Relaxed structures from a DFT study of the aqueous cleavage of the Si-N bond of Si(NH2)F2-NHSiH3 (a cluster model of silicon nitride) by water (helped by H3PO4); 3 further explicit waters

They can include metastable forms and fragments. Learned potentials proposed many of the starting structures.

The reactants' complex (2 F, 17 H, 2 N, 8 O, 1 P and 2 Si atoms, singlet), relaxed in B3LYP-D4 in a continuum of water:
32
pbc="F F F"
N 2.242 -0.906 0.683
Si 1.29 -2.182 0.073
F 1.215 -3.463 1.049
F 2.121 -2.76 -1.182
N -0.283 -1.729 -0.288
Si -1.792 -2.574 -0.102
O 2.206 1.235 -0.95
O -1.146 0.745 -1.594
P -1.182 1.945 -0.693
O -2.368 1.873 0.35
O -1.616 3.181 -1.616
O 0.117 2.269 0.029
O 1.064 0.373 -3.074
O -1.981 0.443 2.496
O 0.677 0.97 2.385
H 3.225 -1.114 0.871
H 1.839 -0.381 1.472
H 2.303 0.403 -0.358
H -1.525 -4.026 0.015
H -2.525 -2.135 1.116
H -2.65 -2.302 -1.278
H 1.873 0.881 -1.857
H 1.377 1.726 -0.554
H -0.41 -0.801 -0.726
H -2.221 1.285 1.165
H -1.629 4.039 -1.159
H 1.201 -0.577 -3.211
H 0.178 0.454 -2.626
H -0.999 0.533 2.589
H -2.144 -0.502 2.344
H 1.024 1.579 3.053
H 0.519 1.52 1.578

The products' complex (2 F, 17 H, 2 N, 8 O, 1 P and 2 Si atoms, singlet), relaxed in B3LYP-D4 in a continuum of water:
32
pbc="F F F"
N -1.071 -1.916 -2.93
Si -1.715 -0.355 -1.964
F -2.315 1.084 -1.232
F -2.334 0.147 -3.395
N 2.948 0.677 -0.004
Si 3.753 0.536 1.64
O -2.598 -1.366 -1.016
O 0.548 1.937 0.172
P -0.151 1.927 1.521
O 0.101 3.041 2.476
O 0.202 0.56 2.269
O -1.737 1.852 1.233
O 0.615 -1.513 0.657
O -3.352 -0.506 1.485
O -0.139 -0.013 -1.594
H 2.001 1.166 0.056
H -0.439 -1.667 -3.697
H 3.514 1.221 -0.669
H 3.515 1.833 2.297
H 3.1 -0.593 2.321
H 5.18 0.288 1.366
H -0.024 -2.23 0.787
H -2.942 -1.01 -0.16
H -1.836 -2.46 -3.343
H 0.393 -1.126 -0.219
H 0.307 -0.239 1.671
H -2.775 0.265 1.653
H -0.554 -2.556 -2.318
H -3.067 -1.176 2.126
H 2.781 -0.238 -0.446
H -1.956 1.643 0.292
H 0.045 0.786 -1.036

An intermediate (2 F, 17 H, 2 N, 8 O, 1 P and 2 Si atoms, singlet), relaxed in B3LYP-D4 in a continuum of water:
32
pbc="F F F"
N 1.165 -1.927 1.068
Si -0.431 -1.201 0.225
F -1.006 -2.781 0.015
F -1.763 -0.573 -0.661
N 0.506 -1.401 -1.492
Si -0.16 -0.517 -2.917
O -1.996 1.399 2.558
O 0.29 0.381 0.312
P 0.883 1.719 0.751
O 2.351 1.846 0.544
O 0.531 1.943 2.273
O 0.119 2.828 -0.081
O -1.204 -1.021 1.754
O -2.406 2.051 -0.211
O 3.149 -0.504 -0.627
H 2.046 -1.597 0.648
H 1.183 -2.951 1.051
H 0.559 -2.403 -1.716
H -1.415 -1.167 -3.336
H -0.329 0.902 -2.567
H 0.853 -0.652 -3.99
H -0.862 2.634 -0.186
H -2.364 1.789 1.741
H 3 0.397 -0.251
H 1.492 -1.102 -1.361
H -0.46 1.802 2.472
H -1.793 -1.756 1.973
H -1.815 0.453 2.299
H -3.043 2.438 -0.83
H -2.294 1.113 -0.478
H 1.186 -1.651 2.054
H 4.027 -0.492 -1.033

An intermediate (2 F, 17 H, 2 N, 8 O, 1 P and 2 Si atoms, singlet), relaxed in B3LYP-D4 in a continuum of water:
32
pbc="F F F"
N -0.854 0.515 -2.584
Si 0.037 1.104 -0.966
F -1.345 2.034 -0.613
F 0.684 2.417 -1.836
N 0.882 1.83 0.657
Si -0.177 2.575 1.917
O -0.593 -0.257 -0.079
O 0.702 -1.389 1.836
P 1.962 -2.201 1.346
O 2.801 -2.661 2.472
O 1.429 -3.429 0.507
O 2.759 -1.264 0.366
O 1.456 0.146 -1.317
O -3.215 -0.201 0.697
O -0.356 -2.703 -1.25
H 2.109 0.613 -1.857
H 1.58 2.519 0.35
H 1.44 1.078 1.08
H -0.653 3.872 1.403
H 0.67 2.78 3.114
H -1.271 1.638 2.225
H -1.534 -0.179 0.209
H 0.16 -0.935 1.095
H -0.858 1.239 -3.309
H -1.832 0.259 -2.417
H 0.734 -3.203 -0.2
H 2.216 -0.721 -0.321
H -0.398 -0.308 -2.989
H -3.375 -0.844 1.405
H -3.44 0.656 1.094
H -0.529 -1.798 -0.881
H -1.192 -3.185 -1.152

An intermediate (2 F, 17 H, 2 N, 8 O, 1 P and 2 Si atoms, singlet), relaxed in B3LYP-D4 in a continuum of water:
32
pbc="F F F"
N -1.364 -2.103 0.92
Si -0.384 -1.019 -0.223
F 0.994 -1.426 0.694
F -1.843 -0.682 -1.003
N 0.371 -1.578 -1.669
Si 1.818 -2.55 -1.76
O -0.787 0.672 4.114
O -0.294 0.593 0.27
P 0.747 1.62 0.826
O 2.074 1.434 -0.004
O 1.027 1.519 2.276
O 0.129 3.017 0.465
O -2.788 -0.464 2.674
O -0.332 3.18 -2.088
O 1.433 1.085 -2.547
H -0.785 -2.73 1.488
H -2.048 -2.679 0.416
H 1.065 0.177 -2.466
H 3.018 -1.771 -1.377
H 1.753 -3.768 -0.914
H 1.954 -2.97 -3.177
H -0.102 3.127 -0.522
H -1.049 1.448 4.631
H 1.95 1.362 -0.999
H -0.253 -1.66 -2.473
H -0.127 1.008 3.458
H -3.24 0.237 2.18
H -2.093 0.003 3.208
H 0.226 2.434 -2.408
H -1.242 2.941 -2.324
H -1.925 -1.507 1.587
H 2.096 1.048 -3.255

An intermediate (2 F, 17 H, 2 N, 8 O, 1 P and 2 Si atoms, singlet), relaxed in B3LYP-D4 in a continuum of water:
32
pbc="F F F"
N -1.704 -2.183 -0.344
Si -0.347 -0.789 -0.11
F 0.236 -1.671 1.207
F -1.177 0.096 -1.274
N 0.77 -1.555 -1.289
Si 1.914 -2.784 -0.873
O -0.383 0.867 3.308
O 0.744 0.534 0.296
P 1.004 2.044 0.363
O 2.312 2.315 -0.465
O 1.129 2.557 1.759
O -0.109 2.811 -0.465
O -1.591 -0.047 1.153
O -2.622 2.332 0.36
O 2.364 0.542 -2.353
H -1.379 -3.089 0.007
H -1.944 -2.317 -1.331
H 1.829 -0.206 -1.96
H 2.626 -3.193 -2.113
H 2.915 -2.256 0.087
H 1.325 -4.017 -0.279
H -1.046 2.689 -0.144
H 0.188 1.543 2.863
H 2.413 1.661 -1.243
H 0.342 -1.704 -2.205
H -0.978 1.371 3.885
H -2.067 0.76 0.826
H -1.164 0.238 2.023
H -2.972 2.891 1.074
H -3.283 2.37 -0.35
H -2.578 -1.974 0.147
H 3.233 0.164 -2.559

An intermediate (2 F, 17 H, 2 N, 8 O, 1 P and 2 Si atoms, singlet), relaxed in B3LYP-D4 in a continuum of water:
32
pbc="F F F"
N -0.86 -1.302 -2.063
Si -0.782 0.196 -0.875
F -0.251 1.158 -2.15
F -2.393 0.536 -1.233
N -0.772 1.714 0.314
Si 0.134 3.185 -0.224
O 0.364 1.024 2.94
O 0.697 -2.204 0.973
P 1.654 -1.103 0.539
O 2.309 -0.324 1.645
O 0.865 -0.147 -0.435
O 2.825 -1.706 -0.361
O -1.403 -0.922 0.457
O -2.156 -0.054 2.784
O 1.763 -2.611 -2.647
H -1.801 -0.539 1.308
H 0.066 -1.709 -2.276
H -1.745 1.981 0.509
H 1.505 2.79 -0.587
H 0.155 4.092 0.946
H -0.605 3.809 -1.336
H -0.386 1.446 1.242
H 0.718 1.754 3.468
H -1.441 -2.063 -1.7
H 1.147 0.543 2.555
H 2.224 -2.304 -3.445
H -0.655 -1.569 0.76
H -1.274 -1.026 -2.958
H -1.292 0.364 3.014
H -2.802 0.669 2.797
H 2.491 -2.102 -1.214
H 1.699 -3.574 -2.747

An intermediate (2 F, 17 H, 2 N, 8 O, 1 P and 2 Si atoms, singlet), relaxed in B3LYP-D4 in a continuum of water:
32
pbc="F F F"
N 2.392 -0.267 -2.578
Si 1.523 -1.043 -1.053
F 0.462 -1.735 -2.075
F 2.897 -1.874 -0.765
N 0.697 -1.986 0.398
Si 1.602 -2.087 1.974
O -0.691 1.846 -1.974
O -1.792 -0.745 0.985
P -1.412 0.402 1.887
O -1.771 -0.091 3.372
O 0.035 0.823 1.795
O -2.376 1.645 1.703
O -2.481 -0.213 -1.587
O 1.269 0.442 -0.444
O -1.699 3.441 -0.044
H 2.721 -0.972 -3.247
H 1.771 0.363 -3.098
H -0.259 -1.586 0.562
H 2.371 -3.346 1.916
H 2.493 -0.919 2.072
H 0.605 -2.12 3.06
H -1.297 2.92 -0.794
H 0.515 -2.945 0.075
H 3.212 0.29 -2.311
H -1.548 0.548 4.07
H 0.798 0.59 0.44
H -2.278 -0.413 -0.637
H -3.408 0.068 -1.593
H 0.083 1.476 -1.504
H -1.363 1.122 -1.911
H -0.99 4.019 0.278
H -2.08 2.346 1.029

An intermediate (2 F, 17 H, 2 N, 8 O, 1 P and 2 Si atoms, singlet), relaxed in B3LYP-D4 in a continuum of water:
32
pbc="F F F"
N -2.547 -0.428 -1.043
Si -1.267 0.555 0.007
F -1.394 1.812 -1.117
F -2.517 1.192 0.932
N 0.03 1.608 1.007
Si 0.434 3.268 0.408
O -1.043 -0.8 1.074
O 1.2 -1.393 2.459
P 2.386 -1.532 1.386
O 3.691 -1.535 2.101
O 2.173 -2.97 0.718
O 2.17 -0.457 0.329
O 0.081 -0.133 -0.992
O 0.802 1.067 -3.201
O -0.359 -3.205 -0.092
H 0.334 0.344 -1.844
H 0.904 1.059 1.066
H -0.301 1.665 1.978
H 1.413 3.824 1.37
H -0.797 4.078 0.408
H 1.049 3.133 -0.924
H -1.75 -0.885 1.732
H 0.336 -1.162 2.021
H -2.099 -1.078 -1.696
H -3.142 0.191 -1.603
H 1.243 -3.115 0.37
H 0.966 -0.356 -0.482
H -3.173 -0.99 -0.458
H 1.148 1.946 -2.976
H 1.546 0.609 -3.625
H -0.706 -2.381 0.327
H -0.811 -3.931 0.363

An intermediate (2 F, 17 H, 2 N, 8 O, 1 P and 2 Si atoms, singlet), relaxed in B3LYP-D4 in a continuum of water:
32
pbc="F F F"
N -0.845 0.525 -2.596
Si 0.038 1.112 -0.972
F -1.344 2.043 -0.628
F 0.693 2.423 -1.839
N 0.874 1.84 0.656
Si -0.192 2.608 1.896
O -0.596 -0.248 -0.088
O 0.687 -1.394 1.828
P 1.951 -2.202 1.342
O 2.783 -2.67 2.471
O 1.426 -3.425 0.491
O 2.755 -1.258 0.374
O 1.459 0.152 -1.314
O -3.194 -0.165 0.757
O -0.368 -2.697 -1.257
H 2.114 0.618 -1.852
H 1.584 2.517 0.352
H 1.417 1.084 1.092
H -0.651 3.903 1.364
H 0.644 2.82 3.1
H -1.297 1.685 2.206
H -1.535 -0.166 0.208
H 0.151 -0.935 1.086
H -0.84 1.249 -3.32
H -1.825 0.276 -2.434
H 0.728 -3.196 -0.213
H 2.215 -0.714 -0.315
H -0.392 -0.301 -2.998
H -3.438 -1.005 1.177
H -3.261 0.49 1.47
H -0.539 -1.791 -0.891
H -1.203 -3.179 -1.154

An intermediate (2 F, 17 H, 2 N, 8 O, 1 P and 2 Si atoms, singlet), relaxed in B3LYP-D4 in a continuum of water:
32
pbc="F F F"
N 1.962 -0.655 -0.723
Si 1.392 1.081 -0.336
F 0.798 0.463 1.137
F 1.888 1.556 -1.868
N 2.389 2.196 0.475
Si 2.586 2.42 2.188
O -0.137 -2.114 1.895
O -0.639 -2.28 -0.666
P -1.952 -1.482 -1.086
O -2.078 -0.24 -0.214
O -3.193 -2.391 -0.636
O -1.913 -1.281 -2.566
O -2.47 -0.767 2.46
O -0.243 1.314 -0.828
O -0.942 1.159 -3.244
H -2.444 -0.52 1.504
H 2.542 -0.711 -1.568
H 2.953 2.802 -0.12
H 3.088 1.197 2.862
H 3.589 3.501 2.36
H 1.327 2.83 2.856
H 0.416 -1.315 1.828
H -0.994 -1.761 2.241
H 1.154 -1.289 -0.867
H -0.472 -2.298 0.337
H -3.299 -3.206 -1.155
H -3.296 -1.261 2.571
H 2.501 -1.068 0.048
H -1.025 0.705 -0.441
H -0.462 1.39 -1.846
H -1.361 0.266 -3.115
H -1.665 1.759 -3.484

An intermediate (2 F, 17 H, 2 N, 8 O, 1 P and 2 Si atoms, singlet), relaxed in B3LYP-D4 in a continuum of water:
32
pbc="F F F"
N 1.367 0.201 -1.647
Si 1.7 -1.097 -0.358
F 0.544 -2.086 -1.197
F 2.765 0.001 0.384
N 2.955 -2.229 -0.625
Si 4.619 -2.096 -0.161
O -5.236 2.507 1.035
O -0.772 1.842 -1.003
P -1.854 1.742 0.014
O -3.095 2.582 -0.452
O -1.504 2.318 1.428
O -2.32 0.267 0.296
O 0.428 1.116 2.624
O -2.072 -1.475 -1.591
O 0.7 -1.009 0.979
H 2.161 0.838 -1.772
H 1.144 -0.199 -2.565
H 2.694 -3.088 -1.107
H 5.306 -0.948 -0.805
H 5.29 -3.346 -0.602
H 4.802 -1.964 1.307
H -5.469 1.595 1.273
H -5.096 2.956 1.885
H 0.546 0.802 -1.379
H -3.913 2.542 0.144
H -0.742 1.844 1.927
H 0.172 0.785 3.499
H 0.578 0.308 2.067
H -2.191 -1.095 -2.476
H -1.128 -1.741 -1.546
H -0.141 -1.483 0.907
H -2.238 -0.389 -0.48
